Relaxed structures from a DFT study of the etch step (*O)2SiF2 + CH3F(g) → (*O)SiF3 + *OCH3 (CH3F breaking the Si-O back bond) on α-quartz SiO2(0001) with 9.7 geminal silanols per nm²

They can include metastable forms, forms that only their symmetry keeps from distorting, and reference structures, such as a clean host or a free molecule. Many lattices were held, and may come from another functional. Learned potentials proposed many of the starting structures, and made any amorphous part.

A slab (1 C, 3 F, 29 H, 82 O and 35 Si atoms), relaxed in r2SCAN+rVV10 with the first 56 atoms held:
150
Lattice="12.8783 0 0 -6.4392 11.153 0 0 0 25" pbc="T T F"
O 4.898 0.035 6
H 0.004 0.703 6.009
O 0.299 1.628 6
H 8.283 2.296 6.009
O 8.578 3.221 6
H 3.683 3.89 6.009
O 3.978 4.815 6
H -0.916 5.483 6.009
O -0.621 6.408 6
H 7.363 7.076 6.009
O 7.658 8.001 6
H 2.764 8.669 6.009
O 3.058 9.595 6
H -1.836 10.263 6.009
H 6.634 0.006 6.192
H 2.035 1.599 6.192
H 10.314 3.192 6.192
H 5.714 4.786 6.192
H 1.115 6.379 6.192
H -3.484 7.972 6.192
H 4.794 9.565 6.192
O 7.541 0.274 6.441
O 2.942 1.867 6.441
O -1.658 3.46 6.441
O 6.621 5.053 6.441
O 2.022 6.647 6.441
O -2.578 8.24 6.441
O 5.701 9.833 6.441
Si 4.106 0.968 7.098
Si -0.493 2.562 7.098
Si 7.786 4.155 7.098
Si 3.187 5.748 7.098
Si -1.413 7.341 7.098
Si 6.866 8.935 7.098
Si 2.267 10.528 7.098
O 9.677 0.513 7.697
O 5.077 2.107 7.697
O 0.478 3.7 7.697
O 8.757 5.293 7.697
O 4.157 6.887 7.697
O -0.442 8.48 7.697
O -5.042 10.073 7.697
O -0.869 1.538 8.291
O 7.41 3.131 8.291
O 2.81 4.724 8.291
O -1.789 6.317 8.291
O 6.49 7.911 8.291
O 1.891 9.504 8.291
O -2.709 11.097 8.291
Si 10.744 0.739 8.89
Si 6.144 2.333 8.89
Si 1.545 3.926 8.89
Si -3.054 5.519 8.89
Si 5.225 7.113 8.89
Si 0.625 8.706 8.89
Si -3.974 10.299 8.89
O 6.639 0.914 9.475
O 2.037 2.519 9.51
O 10.299 4.103 9.494
O 5.698 5.69 9.478
O 1.086 7.288 9.501
O -3.497 8.883 9.489
O 4.795 10.469 9.464
O 10.053 1.567 10.091
O 5.471 3.161 10.102
O 0.85 4.765 10.089
O 9.144 6.366 10.097
O 4.534 7.942 10.09
O -0.059 9.538 10.092
O -4.651 11.135 10.094
Si 1.735 1.472 10.705
Si 10.009 3.061 10.699
Si 5.427 4.662 10.694
Si 0.81 6.253 10.713
Si -3.771 7.86 10.711
Si 4.485 9.444 10.673
Si -0.101 11.036 10.68
O 4.864 0.106 11.3
O 0.265 1.674 11.335
O 8.547 3.278 11.348
O 3.016 9.683 11.296
O 3.967 4.856 11.358
O -0.625 6.475 11.425
O 7.665 8.111 11.4
O 7.435 0.102 11.846
O -1.74 3.273 11.834
O 6.564 4.916 11.814
O 1.958 6.474 11.832
O -2.629 8.104 11.832
O 5.595 9.672 11.821
O 2.849 1.672 11.871
Si 4.176 0.978 12.467
Si -0.441 2.576 12.48
Si 7.863 4.224 12.473
Si 3.262 5.786 12.478
Si -1.357 7.404 12.536
Si 6.892 9.012 12.503
Si 2.335 10.588 12.45
O 9.809 0.557 12.956
O 5.23 2.056 13.028
O 0.639 3.672 12.971
O 8.952 5.297 12.98
O 4.322 6.88 12.99
O -4.997 10.186 13.031
O -0.312 8.513 13.076
O 3.777 0.03 13.729
O 1.956 9.684 13.736
O -0.845 1.695 13.771
O 7.397 3.376 13.766
O 2.818 4.921 13.777
O -1.836 6.586 13.839
O 6.467 8.147 13.793
Si -3.953 10.376 14.229
Si 10.751 0.825 14.26
Si 6.18 2.453 14.284
Si 1.541 4.055 14.256
Si -3.003 5.554 14.303
Si 5.243 7.216 14.288
Si 0.709 8.825 14.295
O -2.095 4.295 14.802
F -3.498 8.991 14.81
O 6.008 5.955 14.948
O 4.948 10.676 14.934
O 6.956 1.244 15.02
O 2.271 2.791 14.986
O 1.399 7.537 14.987
H 10.365 3.462 15.112
H 0.971 6.667 15.143
H 6.629 0.326 15.161
H 4.285 3.182 15.224
H -0.349 4.748 15.198
H 5.593 5.099 15.176
H 4.513 9.832 15.152
H 8.921 1.622 15.278
O 9.883 1.772 15.28
H 1.764 2.028 15.292
O 5.242 3.332 15.304
O 0.613 4.946 15.258
H 7.994 6.182 15.335
H 3.347 7.831 15.302
O 4.298 8.043 15.335
F 1.803 0.045 15.399
O -0.022 9.819 15.369
O 8.945 6.088 15.501
H -0.885 9.624 15.763
H 3.944 1.234 16.837
F -2.259 10.372 16.822
C 4.422 0.46 17.439
H 5.5 0.617 17.483
H 3.988 0.423 18.438

A slab (1 C, 3 F, 29 H, 82 O and 35 Si atoms), relaxed in r2SCAN+rVV10 with the first 56 atoms held:
150
Lattice="12.8783 0 0 -6.4392 11.153 0 0 0 25" pbc="T T F"
O 4.898 0.035 6
H 0.004 0.703 6.009
O 0.299 1.628 6
H 8.283 2.296 6.009
O 8.578 3.221 6
H 3.683 3.89 6.009
O 3.978 4.815 6
H -0.916 5.483 6.009
O -0.621 6.408 6
H 7.363 7.076 6.009
O 7.658 8.001 6
H 2.764 8.669 6.009
O 3.058 9.595 6
H -1.836 10.263 6.009
H 6.634 0.006 6.192
H 2.035 1.599 6.192
H 10.314 3.192 6.192
H 5.714 4.786 6.192
H 1.115 6.379 6.192
H -3.484 7.972 6.192
H 4.794 9.565 6.192
O 7.541 0.274 6.441
O 2.942 1.867 6.441
O -1.658 3.46 6.441
O 6.621 5.053 6.441
O 2.022 6.647 6.441
O -2.578 8.24 6.441
O 5.701 9.833 6.441
Si 4.106 0.968 7.098
Si -0.493 2.562 7.098
Si 7.786 4.155 7.098
Si 3.187 5.748 7.098
Si -1.413 7.341 7.098
Si 6.866 8.935 7.098
Si 2.267 10.528 7.098
O 9.677 0.513 7.697
O 5.077 2.107 7.697
O 0.478 3.7 7.697
O 8.757 5.293 7.697
O 4.157 6.887 7.697
O -0.442 8.48 7.697
O -5.042 10.073 7.697
O -0.869 1.538 8.291
O 7.41 3.131 8.291
O 2.81 4.724 8.291
O -1.789 6.317 8.291
O 6.49 7.911 8.291
O 1.891 9.504 8.291
O -2.709 11.097 8.291
Si 10.744 0.739 8.89
Si 6.144 2.333 8.89
Si 1.545 3.926 8.89
Si -3.054 5.519 8.89
Si 5.225 7.113 8.89
Si 0.625 8.706 8.89
Si -3.974 10.299 8.89
O 4.801 10.441 9.347
O 10.33 4.084 9.435
O 2.052 2.527 9.514
O 5.683 5.686 9.475
O -3.503 8.884 9.504
O 6.531 0.911 9.552
O 1.114 7.314 9.555
O 10.041 1.543 10.093
O 5.485 3.176 10.105
O 0.843 4.771 10.074
O 9.177 6.348 10.115
O 4.585 7.949 10.12
O -0.089 9.542 10.089
O -4.638 11.146 10.094
Si 9.997 3.062 10.64
Si 4.582 9.484 10.619
Si 1.751 1.48 10.708
Si 5.43 4.67 10.702
Si 0.816 6.241 10.736
Si -3.751 7.845 10.725
Si -0.141 11.008 10.757
O 8.524 3.351 11.221
O 0.283 1.7 11.335
O 3.142 9.745 11.29
O 3.975 4.824 11.387
O -0.632 6.462 11.413
O 7.662 8.018 11.385
O 4.876 0.004 11.559
O 5.795 9.855 11.613
O 7.475 0.078 11.845
O -1.793 3.248 11.808
O 6.561 4.95 11.826
O -2.597 8.113 11.836
O 2.884 1.682 11.861
O 1.937 6.377 11.904
Si -0.472 2.602 12.446
Si 7.905 4.268 12.402
Si 6.946 9.055 12.408
Si 2.406 10.613 12.429
Si 3.237 5.673 12.548
Si -1.324 7.399 12.542
Si 4.126 0.99 12.602
O 0.53 3.784 12.891
O 9.002 5.312 12.943
O 9.807 0.626 12.975
O -4.753 10.054 12.953
O 4.251 6.75 13.143
O -0.221 8.471 13.057
O 5.217 2.027 13.177
O 7.512 3.318 13.641
O 6.187 8.383 13.642
O 2.076 9.653 13.681
O -0.819 1.713 13.756
O 2.817 4.695 13.796
O -1.811 6.584 13.841
O 3.484 0.263 13.996
Si 1.392 4.044 14.232
Si 10.764 0.868 14.274
Si 6.283 2.534 14.302
Si -2.942 5.499 14.278
Si 5.214 7.315 14.32
F -4.284 8.059 14.278
Si 0.821 8.821 14.251
Si -3.905 9.631 14.288
O -1.984 4.244 14.682
F -2.389 9.259 14.713
H 4.542 3.774 14.915
H 1.038 2.006 15.046
O 1.744 2.664 15.001
O 6.198 6.211 14.977
O 1.487 7.553 14.992
O 4.943 10.72 14.955
H 10.476 3.445 15.075
H 1.04 6.681 15.126
H 6.816 0.439 15.222
O 7.042 1.391 15.158
O 5.435 3.586 15.242
H -0.379 4.908 15.177
O 0.588 5.1 15.179
H 5.909 5.318 15.239
H 4.517 9.873 15.181
C 3.901 0.774 15.308
H 8.972 1.718 15.337
O 9.94 1.831 15.31
H 3.835 1.851 15.305
O 0.106 9.861 15.305
H 8.187 6.236 15.438
H 3.316 7.861 15.365
O 4.267 8.081 15.405
H 4.9 0.425 15.542
H -0.811 9.626 15.501
O 9.036 5.788 15.577
F -4.65 10.164 15.576
H 3.197 0.402 16.042

A slab (1 C, 3 F, 29 H, 82 O and 35 Si atoms), relaxed in r2SCAN+rVV10 with the first 56 atoms held:
150
Lattice="12.8783 0 0 -6.4392 11.153 0 0 0 25" pbc="T T F"
O 4.898 0.035 6
H 0.004 0.703 6.009
O 0.299 1.628 6
H 8.283 2.296 6.009
O 8.578 3.221 6
H 3.683 3.89 6.009
O 3.978 4.815 6
H -0.916 5.483 6.009
O -0.621 6.408 6
H 7.363 7.076 6.009
O 7.658 8.001 6
H 2.764 8.669 6.009
O 3.058 9.595 6
H -1.836 10.263 6.009
H 6.634 0.006 6.192
H 2.035 1.599 6.192
H 10.314 3.192 6.192
H 5.714 4.786 6.192
H 1.115 6.379 6.192
H -3.484 7.972 6.192
H 4.794 9.565 6.192
O 7.541 0.274 6.441
O 2.942 1.867 6.441
O -1.658 3.46 6.441
O 6.621 5.053 6.441
O 2.022 6.647 6.441
O -2.578 8.24 6.441
O 5.701 9.833 6.441
Si 4.106 0.968 7.098
Si -0.493 2.562 7.098
Si 7.786 4.155 7.098
Si 3.187 5.748 7.098
Si -1.413 7.341 7.098
Si 6.866 8.935 7.098
Si 2.267 10.528 7.098
O 9.677 0.513 7.697
O 5.077 2.107 7.697
O 0.478 3.7 7.697
O 8.757 5.293 7.697
O 4.157 6.887 7.697
O -0.442 8.48 7.697
O -5.042 10.073 7.697
O -0.869 1.538 8.291
O 7.41 3.131 8.291
O 2.81 4.724 8.291
O -1.789 6.317 8.291
O 6.49 7.911 8.291
O 1.891 9.504 8.291
O -2.709 11.097 8.291
Si 10.744 0.739 8.89
Si 6.144 2.333 8.89
Si 1.545 3.926 8.89
Si -3.054 5.519 8.89
Si 5.225 7.113 8.89
Si 0.625 8.706 8.89
Si -3.974 10.299 8.89
O 4.799 10.439 9.342
O 10.329 4.083 9.431
O 2.05 2.524 9.507
O 5.688 5.687 9.473
O -3.503 8.882 9.501
O 6.528 0.91 9.551
O 1.114 7.313 9.551
O 10.042 1.543 10.093
O 5.484 3.177 10.102
O 0.845 4.771 10.074
O 9.177 6.348 10.114
O 4.586 7.949 10.119
O -0.091 9.543 10.088
O -4.638 11.145 10.094
Si 9.999 3.062 10.638
Si 4.582 9.485 10.616
Si 1.752 1.48 10.704
Si 5.432 4.671 10.7
Si 0.817 6.241 10.734
Si -3.751 7.846 10.722
Si -0.142 11.008 10.758
O 8.527 3.353 11.219
O 0.285 1.701 11.331
O 3.142 9.745 11.287
O 3.975 4.832 11.38
O -0.633 6.464 11.407
O 7.662 8.021 11.383
O 4.878 0.004 11.563
O 5.796 9.86 11.606
O 7.478 0.08 11.841
O -1.788 3.252 11.803
O 6.563 4.947 11.826
O -2.597 8.114 11.835
O 2.888 1.685 11.852
O 1.938 6.381 11.901
Si -0.468 2.604 12.443
Si 7.907 4.266 12.403
Si 6.944 9.059 12.403
Si 2.409 10.615 12.426
Si 3.24 5.679 12.543
Si -1.322 7.401 12.538
Si 4.126 0.996 12.602
O 0.536 3.785 12.887
O 9.004 5.31 12.944
O 9.81 0.629 12.971
O -4.753 10.056 12.951
O 4.255 6.755 13.138
O -0.214 8.469 13.051
O 5.219 2.039 13.162
O 7.517 3.313 13.642
O 6.185 8.393 13.639
O 2.077 9.656 13.679
O -0.818 1.716 13.753
O 2.823 4.698 13.791
O -1.807 6.584 13.838
O 3.477 0.284 13.997
Si 1.399 4.044 14.227
Si 0.826 8.818 14.246
Si 10.765 0.871 14.271
Si 6.273 2.546 14.297
Si -2.939 5.501 14.277
Si 5.215 7.321 14.317
F -4.287 8.054 14.278
Si -3.904 9.624 14.279
O -1.981 4.247 14.685
F -2.378 9.263 14.658
H 4.533 3.812 14.876
H 1.05 2.007 15.041
O 1.756 2.664 14.993
O 6.203 6.222 14.974
O 1.493 7.549 14.984
O 4.944 10.724 14.952
H 10.477 3.449 15.078
H 1.045 6.677 15.117
H 6.781 0.453 15.229
O 7.006 1.405 15.176
O 5.421 3.616 15.214
H -0.375 4.904 15.172
O 0.592 5.098 15.173
H 5.913 5.326 15.229
H 4.516 9.879 15.181
C 3.886 0.779 15.316
H 8.973 1.721 15.339
O 9.94 1.833 15.307
H 3.948 1.856 15.297
O 0.112 9.852 15.309
H 8.189 6.237 15.436
H 3.315 7.858 15.361
O 4.265 8.082 15.403
H -0.794 9.597 15.528
H 4.828 0.327 15.603
O 9.039 5.792 15.577
F -4.631 10.15 15.579
H 3.111 0.508 16.021

A slab (1 C, 3 F, 29 H, 82 O and 35 Si atoms), relaxed in r2SCAN+rVV10 with the first 56 atoms held:
150
Lattice="12.8783 0 0 -6.4392 11.153 0 0 0 25" pbc="T T F"
O 4.898 0.035 6
H 0.004 0.703 6.009
O 0.299 1.628 6
H 8.283 2.296 6.009
O 8.578 3.221 6
H 3.683 3.89 6.009
O 3.978 4.815 6
H -0.916 5.483 6.009
O -0.621 6.408 6
H 7.363 7.076 6.009
O 7.658 8.001 6
H 2.764 8.669 6.009
O 3.058 9.595 6
H -1.836 10.263 6.009
H 6.634 0.006 6.192
H 2.035 1.599 6.192
H 10.314 3.192 6.192
H 5.714 4.786 6.192
H 1.115 6.379 6.192
H -3.484 7.972 6.192
H 4.794 9.565 6.192
O 7.541 0.274 6.441
O 2.942 1.867 6.441
O -1.658 3.46 6.441
O 6.621 5.053 6.441
O 2.022 6.647 6.441
O -2.578 8.24 6.441
O 5.701 9.833 6.441
Si 4.106 0.968 7.098
Si -0.493 2.562 7.098
Si 7.786 4.155 7.098
Si 3.187 5.748 7.098
Si -1.413 7.341 7.098
Si 6.866 8.935 7.098
Si 2.267 10.528 7.098
O 9.677 0.513 7.697
O 5.077 2.107 7.697
O 0.478 3.7 7.697
O 8.757 5.293 7.697
O 4.157 6.887 7.697
O -0.442 8.48 7.697
O -5.042 10.073 7.697
O -0.869 1.538 8.291
O 7.41 3.131 8.291
O 2.81 4.724 8.291
O -1.789 6.317 8.291
O 6.49 7.911 8.291
O 1.891 9.504 8.291
O -2.709 11.097 8.291
Si 10.744 0.739 8.89
Si 6.144 2.333 8.89
Si 1.545 3.926 8.89
Si -3.054 5.519 8.89
Si 5.225 7.113 8.89
Si 0.625 8.706 8.89
Si -3.974 10.299 8.89
O 4.79 10.451 9.395
O 6.63 0.907 9.453
O 2.055 2.527 9.513
O 10.303 4.089 9.461
O 5.672 5.683 9.481
O -3.503 8.885 9.509
O 1.094 7.312 9.572
O 10.023 1.541 10.081
O 5.485 3.162 10.106
O 0.82 4.766 10.063
O 9.149 6.361 10.1
O 4.602 7.956 10.129
O -0.083 9.549 10.076
O -4.638 11.142 10.102
Si 9.964 3.047 10.65
Si 1.748 1.482 10.711
Si 5.428 4.658 10.707
Si 0.783 6.227 10.742
Si -3.771 7.852 10.727
Si 4.558 9.483 10.656
Si -0.103 11.043 10.67
O 8.488 3.298 11.245
O 4.889 0.144 11.338
O 0.265 1.7 11.309
O 3.116 9.698 11.344
O 3.964 4.812 11.375
O -0.667 6.442 11.426
O 7.65 8.085 11.399
O 5.752 9.861 11.689
O 7.477 0.112 11.789
O -1.822 3.222 11.815
O 6.567 4.95 11.824
O 2.842 1.677 11.894
O 1.896 6.326 11.919
O -2.642 8.078 11.867
Si -0.492 2.582 12.435
Si 7.889 4.237 12.421
Si 2.363 10.623 12.436
Si 4.223 1.07 12.479
Si 3.193 5.605 12.549
Si 6.868 9.013 12.471
Si -1.367 7.366 12.563
O 5.234 2.258 12.928
O 0.494 3.77 12.891
O 9.039 5.244 12.929
O 9.797 0.621 12.957
O -0.282 8.45 13.077
O 4.163 6.687 13.194
O -4.871 9.869 13.315
O 6.119 8.237 13.65
O -0.815 1.662 13.734
O 7.482 3.375 13.718
O 1.948 9.745 13.722
O 3.996 0.168 13.803
O 2.784 4.601 13.783
O -1.855 6.56 13.879
Si 6.173 2.582 14.22
Si 1.317 4.069 14.246
Si 10.763 0.825 14.25
Si -2.917 5.384 14.273
F 8.439 7.543 14.291
Si 0.702 8.893 14.288
Si 5.099 7.244 14.385
O -1.898 4.162 14.627
Si -4.35 9.076 14.62
H 4.387 3.774 14.801
O 4.948 10.66 14.893
O 6.817 1.362 15.043
F -2.836 9.184 15.049
H 6.498 0.438 15.139
C 3.587 0.705 15.059
H 3.638 1.79 15.089
H 0.801 2.09 15.062
H 10.567 3.385 15.065
O 0.586 5.249 15.102
O 6.035 6.155 15.123
O 1.419 7.692 15.091
O 1.505 2.746 15.151
O 5.267 3.583 15.165
H -0.369 5.048 15.187
H 1.026 6.786 15.164
H 4.493 9.842 15.177
H 2.545 0.442 15.262
H 8.984 1.708 15.313
O 9.953 1.773 15.314
H 5.739 5.237 15.291
H -1.098 9.72 15.266
O -0.147 9.894 15.27
H 3.203 7.929 15.368
O 4.168 8.101 15.41
O 9.077 5.503 15.62
H 8.193 5.886 15.551
H 4.218 0.302 15.853
F -5.164 9.433 15.906

A slab (1 C, 3 F, 29 H, 82 O and 35 Si atoms), relaxed in r2SCAN+rVV10 with the first 56 atoms held:
150
Lattice="12.8783 0 0 -6.4392 11.153 0 0 0 25" pbc="T T F"
O 4.898 0.035 6
H 0.004 0.703 6.009
O 0.299 1.628 6
H 8.283 2.296 6.009
O 8.578 3.221 6
H 3.683 3.89 6.009
O 3.978 4.815 6
H -0.916 5.483 6.009
O -0.621 6.408 6
H 7.363 7.076 6.009
O 7.658 8.001 6
H 2.764 8.669 6.009
O 3.058 9.595 6
H -1.836 10.263 6.009
H 6.634 0.006 6.192
H 2.035 1.599 6.192
H 10.314 3.192 6.192
H 5.714 4.786 6.192
H 1.115 6.379 6.192
H -3.484 7.972 6.192
H 4.794 9.565 6.192
O 7.541 0.274 6.441
O 2.942 1.867 6.441
O -1.658 3.46 6.441
O 6.621 5.053 6.441
O 2.022 6.647 6.441
O -2.578 8.24 6.441
O 5.701 9.833 6.441
Si 4.106 0.968 7.098
Si -0.493 2.562 7.098
Si 7.786 4.155 7.098
Si 3.187 5.748 7.098
Si -1.413 7.341 7.098
Si 6.866 8.935 7.098
Si 2.267 10.528 7.098
O 9.677 0.513 7.697
O 5.077 2.107 7.697
O 0.478 3.7 7.697
O 8.757 5.293 7.697
O 4.157 6.887 7.697
O -0.442 8.48 7.697
O -5.042 10.073 7.697
O -0.869 1.538 8.291
O 7.41 3.131 8.291
O 2.81 4.724 8.291
O -1.789 6.317 8.291
O 6.49 7.911 8.291
O 1.891 9.504 8.291
O -2.709 11.097 8.291
Si 10.744 0.739 8.89
Si 6.144 2.333 8.89
Si 1.545 3.926 8.89
Si -3.054 5.519 8.89
Si 5.225 7.113 8.89
Si 0.625 8.706 8.89
Si -3.974 10.299 8.89
O 6.638 0.911 9.467
O 2.032 2.515 9.5
O 10.297 4.103 9.494
O 5.697 5.689 9.478
O 1.082 7.286 9.496
O -3.496 8.883 9.488
O 4.799 10.471 9.466
O 10.054 1.568 10.089
O 5.47 3.159 10.102
O 0.851 4.765 10.09
O 9.147 6.368 10.097
O 4.537 7.943 10.091
O -0.061 9.538 10.091
O -4.651 11.132 10.096
Si 1.734 1.472 10.699
Si 10.012 3.061 10.699
Si 5.427 4.659 10.693
Si 0.811 6.254 10.711
Si -3.766 7.862 10.712
Si 4.49 9.445 10.674
Si -0.103 11.037 10.675
O 4.864 0.114 11.296
O 0.264 1.671 11.332
O 3.019 9.684 11.292
O 8.549 3.271 11.35
O 3.966 4.851 11.357
O -0.62 6.475 11.431
O 7.672 8.112 11.405
O 7.437 0.107 11.837
O -1.735 3.276 11.832
O 6.564 4.909 11.814
O 1.968 6.483 11.82
O -2.622 8.109 11.832
O 5.6 9.67 11.824
O 2.849 1.682 11.861
Si 2.332 10.588 12.445
Si 4.177 0.994 12.458
Si -0.437 2.573 12.478
Si 7.86 4.213 12.473
Si 3.265 5.79 12.472
Si -1.348 7.414 12.538
Si 6.896 9.009 12.508
O 9.807 0.557 12.949
O 5.228 2.074 13.019
O 0.647 3.664 12.972
O 8.95 5.289 12.975
O 4.335 6.876 12.982
O -4.992 10.178 13.046
O -0.296 8.515 13.075
O 3.774 0.049 13.72
O 1.95 9.683 13.727
O -0.848 1.693 13.768
O 7.4 3.367 13.771
O 2.811 4.942 13.775
O -1.841 6.595 13.84
O 6.472 8.143 13.798
Si -3.957 10.417 14.239
Si 10.746 0.827 14.254
Si 6.176 2.447 14.284
Si 1.549 4.057 14.255
Si -3.008 5.56 14.292
Si 5.247 7.209 14.287
Si 0.712 8.826 14.309
O -2.106 4.308 14.815
O 6.014 5.949 14.949
F -3.5 9.071 14.909
O 4.934 10.676 14.934
O 6.949 1.215 14.985
O 2.298 2.812 14.991
O 1.399 7.535 15.006
H 10.358 3.462 15.102
H 0.981 6.656 15.126
H 4.497 9.832 15.145
H 6.575 0.338 15.217
H -0.359 4.735 15.167
H 5.6 5.092 15.175
H 8.92 1.622 15.281
O 9.88 1.785 15.267
H 1.812 2.052 15.333
H 4.3 3.152 15.288
O 5.256 3.333 15.31
O 0.6 4.94 15.251
H 7.976 6.164 15.323
H 3.346 7.814 15.302
O 4.296 8.032 15.33
F 1.795 0.111 15.388
O -0.058 9.771 15.395
O 8.934 6.118 15.482
H -0.342 9.371 16.237
H -2.494 7.736 16.695
H -1.082 6.641 16.898
C -1.699 7.413 17.362
F -0.864 8.523 17.636
H -2.1 7.064 18.312

A slab (1 C, 3 F, 29 H, 82 O and 35 Si atoms), relaxed in r2SCAN+rVV10 with the first 56 atoms held:
150
Lattice="12.8783 0 0 -6.4392 11.153 0 0 0 25" pbc="T T F"
O 4.898 0.035 6
H 0.004 0.703 6.009
O 0.299 1.628 6
H 8.283 2.296 6.009
O 8.578 3.221 6
H 3.683 3.89 6.009
O 3.978 4.815 6
H -0.916 5.483 6.009
O -0.621 6.408 6
H 7.363 7.076 6.009
O 7.658 8.001 6
H 2.764 8.669 6.009
O 3.058 9.595 6
H -1.836 10.263 6.009
H 6.634 0.006 6.192
H 2.035 1.599 6.192
H 10.314 3.192 6.192
H 5.714 4.786 6.192
H 1.115 6.379 6.192
H -3.484 7.972 6.192
H 4.794 9.565 6.192
O 7.541 0.274 6.441
O 2.942 1.867 6.441
O -1.658 3.46 6.441
O 6.621 5.053 6.441
O 2.022 6.647 6.441
O -2.578 8.24 6.441
O 5.701 9.833 6.441
Si 4.106 0.968 7.098
Si -0.493 2.562 7.098
Si 7.786 4.155 7.098
Si 3.187 5.748 7.098
Si -1.413 7.341 7.098
Si 6.866 8.935 7.098
Si 2.267 10.528 7.098
O 9.677 0.513 7.697
O 5.077 2.107 7.697
O 0.478 3.7 7.697
O 8.757 5.293 7.697
O 4.157 6.887 7.697
O -0.442 8.48 7.697
O -5.042 10.073 7.697
O -0.869 1.538 8.291
O 7.41 3.131 8.291
O 2.81 4.724 8.291
O -1.789 6.317 8.291
O 6.49 7.911 8.291
O 1.891 9.504 8.291
O -2.709 11.097 8.291
Si 10.744 0.739 8.89
Si 6.144 2.333 8.89
Si 1.545 3.926 8.89
Si -3.054 5.519 8.89
Si 5.225 7.113 8.89
Si 0.625 8.706 8.89
Si -3.974 10.299 8.89
O 6.641 0.911 9.464
O 2.031 2.513 9.498
O 10.297 4.103 9.494
O 5.698 5.689 9.477
O 1.083 7.286 9.498
O -3.497 8.883 9.488
O 4.794 10.471 9.469
O 10.053 1.568 10.088
O 5.471 3.158 10.103
O 0.852 4.764 10.09
O 9.146 6.368 10.097
O 4.538 7.943 10.092
O -0.061 9.539 10.09
O -4.651 11.132 10.097
Si 1.734 1.473 10.699
Si 10.01 3.061 10.698
Si 5.428 4.66 10.693
Si 0.812 6.253 10.711
Si -3.765 7.861 10.712
Si 4.489 9.444 10.678
Si -0.099 11.038 10.673
O 4.867 0.12 11.293
O 0.266 1.672 11.335
O 8.548 3.272 11.35
O 3.021 9.677 11.306
O 3.966 4.851 11.354
O -0.622 6.47 11.426
O 7.675 8.113 11.408
O 7.441 0.109 11.833
O -1.737 3.274 11.832
O 6.565 4.91 11.814
O 1.966 6.478 11.823
O -2.62 8.107 11.831
O 5.604 9.672 11.824
O 2.851 1.687 11.857
Si 4.182 1.003 12.453
Si -0.439 2.576 12.479
Si 7.862 4.216 12.473
Si 3.265 5.785 12.473
Si -1.347 7.407 12.536
Si 6.897 9.009 12.51
Si 2.331 10.591 12.45
O 9.81 0.56 12.949
O 5.232 2.083 13.014
O 0.64 3.672 12.971
O 8.952 5.292 12.974
O 4.334 6.871 12.984
O -0.293 8.507 13.071
O -4.99 10.179 13.051
O 3.782 0.059 13.716
O 1.942 9.702 13.742
O -0.846 1.695 13.77
O 7.403 3.373 13.772
O 2.817 4.927 13.772
O -1.837 6.59 13.838
O 6.471 8.144 13.799
Si -3.932 10.397 14.228
Si 10.748 0.827 14.255
Si 6.179 2.452 14.282
Si 1.547 4.053 14.254
Si -3.005 5.558 14.293
Si 5.244 7.21 14.287
Si 0.71 8.825 14.307
O -2.109 4.303 14.815
F -3.44 9.037 14.847
O 4.939 10.675 14.931
O 6.949 1.219 14.985
O 2.286 2.793 14.978
O 6.013 5.952 14.954
O 1.416 7.534 14.982
H 10.352 3.462 15.108
H 0.988 6.666 15.145
H 4.499 9.832 15.142
H 6.576 0.34 15.21
H -0.345 4.746 15.198
H 5.599 5.093 15.175
H 8.921 1.614 15.285
O 9.881 1.777 15.273
H 1.784 2.055 15.343
H 4.3 3.155 15.283
O 5.256 3.335 15.309
O 0.617 4.939 15.262
H 7.97 6.154 15.306
H 3.341 7.82 15.294
O 4.293 8.035 15.328
F 1.84 0.042 15.424
O -0.054 9.778 15.389
O 8.928 6.12 15.476
H -0.657 9.379 16.039
H -3.252 7.615 17.132
F -1.514 8.644 17.38
H -3.412 9.334 17.63
C -2.854 8.407 17.766
H -2.834 8.115 18.816
